Relaxed structures: RaThN2

One point defect at a time was put into RaThN2: N vacancy; Ar interstitial. The perfect cell has 32 atoms. Its lattice was held, and the atoms relaxed.

RaThN2 (P63/mmc), relaxed in r2SCAN+D3(BJ)-ATM:
{"group": "P6_3/mmc", "cell": {"a": 3.782, "c": 13.114}, "sites": [["N", "4f", "1/3", "2/3", 0.0951], ["Ra", "2d", "1/3", "2/3", 0.75], ["Th", "2a", 0, 0, 0]]}

A neutral N vacancy in RaThN2 (P63/mmc), 32-atom cell, spin-polarized, relaxed in r2SCAN:
{"group": "P3m1", "cell": {"a": 7.581, "c": 13.155}, "sites": [["N", "1a", 0, 0, 0.9056], ["N", "1c", "2/3", "1/3", 0.0971], ["N", "1c", "2/3", "1/3", 0.4106], ["N", "3d", 0.1636, 0.3273, 0.4104], ["N", "3d", 0.1686, 0.3373, 0.0957], ["N", "3d", 0.5019, 0.0037, 0.9061], ["N", "3d", 0.5032, 0.0064, 0.5887], ["Ra", "1a", 0, 0, 0.2508], ["Ra", "1c", "2/3", "1/3", 0.7505], ["Ra", "3d", 0.0009, 0.5005, 0.2446], ["Ra", "3d", 0.1709, 0.3418, 0.7554], ["Th", "1b", "1/3", "2/3", 0.4992], ["Th", "1b", "1/3", "2/3", 0.9995], ["Th", "3d", 0.3336, 0.1668, 0.0002], ["Th", "3d", 0.3449, 0.1724, 0.4964]]}

A neutral N vacancy in RaThN2 (P63/mmc), 32-atom cell, spin-polarized, relaxed in PBEsol:
{"group": "P3m1", "cell": {"a": 7.52, "c": 12.971}, "sites": [["N", "1a", 0, 0, 0.9051], ["N", "1c", "2/3", "1/3", 0.097], ["N", "1c", "2/3", "1/3", 0.4116], ["N", "3d", 0.1637, 0.3273, 0.4105], ["N", "3d", 0.1688, 0.3376, 0.0957], ["N", "3d", 0.5022, 0.0044, 0.9062], ["N", "3d", 0.5033, 0.0066, 0.5883], ["Ra", "1a", 0, 0, 0.2506], ["Ra", "1c", "2/3", "1/3", 0.7505], ["Ra", "3d", 0.0009, 0.5004, 0.2448], ["Ra", "3d", 0.1711, 0.3422, 0.7552], ["Th", "1b", "1/3", "2/3", 0.4992], ["Th", "1b", "1/3", "2/3", 0.9988], ["Th", "3d", 0.3335, 0.1668, 0.0003], ["Th", "3d", 0.3442, 0.1721, 0.4966]]}

A neutral N vacancy in RaThN2 (P63/mmc), 32-atom cell, spin-polarized, relaxed in r2SCAN+D3(BJ)-ATM:
{"group": "P3m1", "cell": {"a": 7.564, "c": 13.114}, "sites": [["N", "1a", 0, 0, 0.9053], ["N", "1c", "2/3", "1/3", 0.0971], ["N", "1c", "2/3", "1/3", 0.4105], ["N", "3d", 0.1637, 0.3273, 0.4101], ["N", "3d", 0.1685, 0.337, 0.0958], ["N", "3d", 0.5018, 0.0036, 0.9058], ["N", "3d", 0.5031, 0.0062, 0.5891], ["Ra", "1a", 0, 0, 0.2506], ["Ra", "1c", "2/3", "1/3", 0.7505], ["Ra", "3d", 0.0008, 0.5004, 0.2449], ["Ra", "3d", 0.1707, 0.3414, 0.7551], ["Th", "1b", "1/3", "2/3", 0.4993], ["Th", "1b", "1/3", "2/3", 0.9995], ["Th", "3d", 0.3336, 0.1668, 0.0002], ["Th", "3d", 0.3444, 0.1722, 0.4966]]}

A neutral Ar interstitial in RaThN2 (P63/mmc), 32-atom cell, relaxed in r2SCAN:
{"group": "P3m1", "cell": {"a": 7.581, "c": 13.155}, "sites": [["Ar", "1a", 0, 0, 0.8154], ["N", "1b", "1/3", "2/3", 0.1062], ["N", "1b", "1/3", "2/3", 0.4083], ["N", "1c", "2/3", "1/3", 0.5787], ["N", "1c", "2/3", "1/3", 0.9079], ["N", "3d", 0.1656, 0.3312, 0.5988], ["N", "3d", 0.1788, 0.3577, 0.9166], ["N", "3d", 0.3221, 0.1611, 0.1052], ["N", "3d", 0.3317, 0.1659, 0.408], ["Ra", "1b", "1/3", "2/3", 0.753], ["Ra", "1c", "2/3", "1/3", 0.242], ["Ra", "3d", 0.1681, 0.3361, 0.2481], ["Ra", "3d", 0.3738, 0.1869, 0.7301], ["Th", "1a", 0, 0, 0.0189], ["Th", "1a", 0, 0, 0.4988], ["Th", "3d", 0.001, 0.5005, 0.4913], ["Th", "3d", 0.0043, 0.5021, 0.9986]]}

A neutral Ar interstitial in RaThN2 (P63/mmc), 32-atom cell, relaxed in PBEsol:
{"group": "P3m1", "cell": {"a": 7.52, "c": 12.971}, "sites": [["Ar", "1a", 0, 0, 0.8126], ["N", "1b", "1/3", "2/3", 0.1058], ["N", "1b", "1/3", "2/3", 0.408], ["N", "1c", "2/3", "1/3", 0.577], ["N", "1c", "2/3", "1/3", 0.9097], ["N", "3d", 0.1657, 0.3315, 0.6], ["N", "3d", 0.1766, 0.3532, 0.9173], ["N", "3d", 0.3251, 0.1626, 0.1049], ["N", "3d", 0.3304, 0.1652, 0.4087], ["Ra", "1b", "1/3", "2/3", 0.752], ["Ra", "1c", "2/3", "1/3", 0.2421], ["Ra", "3d", 0.1677, 0.3354, 0.2477], ["Ra", "3d", 0.3757, 0.1878, 0.7306], ["Th", "1a", 0, 0, 0.0162], ["Th", "1a", 0, 0, 0.4995], ["Th", "3d", 0.001, 0.5005, 0.4908], ["Th", "3d", 0.0025, 0.5013, 0.9987]]}

A neutral Ar interstitial in RaThN2 (P63/mmc), 32-atom cell, relaxed in r2SCAN+D3(BJ)-ATM:
{"group": "P3m1", "cell": {"a": 7.564, "c": 13.114}, "sites": [["Ar", "1a", 0, 0, 0.8151], ["N", "1b", "1/3", "2/3", 0.1058], ["N", "1b", "1/3", "2/3", 0.4078], ["N", "1c", "2/3", "1/3", 0.5788], ["N", "1c", "2/3", "1/3", 0.9084], ["N", "3d", 0.1652, 0.3303, 0.599], ["N", "3d", 0.179, 0.358, 0.9155], ["N", "3d", 0.3223, 0.1612, 0.105], ["N", "3d", 0.332, 0.166, 0.4075], ["Ra", "1b", "1/3", "2/3", 0.7534], ["Ra", "1c", "2/3", "1/3", 0.2424], ["Ra", "3d", 0.168, 0.336, 0.2484], ["Ra", "3d", 0.3743, 0.1871, 0.731], ["Th", "1a", 0, 0, 0.0186], ["Th", "1a", 0, 0, 0.4994], ["Th", "3d", 0.001, 0.5005, 0.4915], ["Th", "3d", 0.0039, 0.502, 0.9986]]}
